Relaxed structures: Cu2MoCl6

Sheets with different numbers of (0001) layers were taken from layered Cu2MoCl6, stacked as in the bulk. Indices refer to the conventional cell of the ordered crystal (R-3). Each sheet stands free in vacuum, and its atoms and in-plane lattice relaxed.

A sheet of Cu2MoCl6 (R-3), 1 layer, spin-polarized, relaxed in r2SCAN+D3(BJ) (VASP):
9
Lattice="6.2285 0 0 -3.1142 5.394 0 0 0 15.8325" pbc="T T F"
Cl 1.946 0.065 6.485
Cl 5.199 1.653 6.485
Cl 2.197 3.676 6.485
Cu 0 3.596 6.7
Mo 0 0 7.916
Cu 3.114 1.798 9.133
Cl 0.917 1.718 9.347
Cl -2.085 3.741 9.347
Cl 1.168 5.329 9.347

A sheet of Cu2MoCl6 (R-3), 1 layer, spin-polarized, relaxed in rev-vdW-DF2 (VASP):
9
Lattice="6.238 0 0 -3.119 5.4023 0 0 0 15.8325" pbc="T T F"
Cl 1.938 0.076 6.491
Cl 5.203 1.64 6.491
Cl 2.216 3.686 6.491
Cu 0 3.602 6.631
Mo 0 0 7.916
Cu 3.119 1.801 9.201
Cl 0.903 1.716 9.342
Cl -2.084 3.762 9.342
Cl 1.181 5.326 9.342

A sheet of Cu2MoCl6 (R-3), 2 layers, spin-polarized, relaxed in r2SCAN+D3(BJ) (VASP):
18
Lattice="6.2148 0 0 -3.1074 5.3821 0 0 0 21.6377" pbc="T T F"
Cl 1.945 0.072 6.469
Cl 5.18 1.649 6.469
Cl 2.197 3.661 6.469
Cu 0 3.588 6.667
Mo 0 0 7.89
Cl 0.897 1.725 9.326
Cu 3.107 1.794 9.305
Cl -2.062 3.743 9.326
Cl 1.165 5.297 9.326
Cu 0 0 12.333
Cl 2.21 0.069 12.312
Cl 5.05 1.88 12.312
Cl 2.062 3.434 12.312
Mo 3.107 1.794 13.747
Cu 0 3.588 14.97
Cl 4.143 0.145 15.168
Cl 1.162 1.722 15.168
Cl 4.018 3.515 15.168

A sheet of Cu2MoCl6 (R-3), 2 layers, spin-polarized, relaxed in rev-vdW-DF2 (VASP):
18
Lattice="6.2237 0 0 -3.1119 5.3899 0 0 0 21.6377" pbc="T T F"
Cl 1.938 0.085 6.466
Cl 5.181 1.636 6.466
Cl 2.217 3.669 6.466
Cu 0 3.593 6.595
Mo 0 0 7.885
Cl 0.885 1.725 9.314
Cu 3.112 1.797 9.289
Cl -2.061 3.761 9.314
Cl 1.175 5.294 9.314
Cu 0 0 12.349
Cl 2.226 0.072 12.324
Cl 5.048 1.892 12.324
Cl 2.061 3.426 12.324
Mo 3.112 1.797 13.752
Cu 0 3.593 15.043
Cl 4.155 0.161 15.172
Cl 1.174 1.711 15.172
Cl 4.007 3.518 15.172
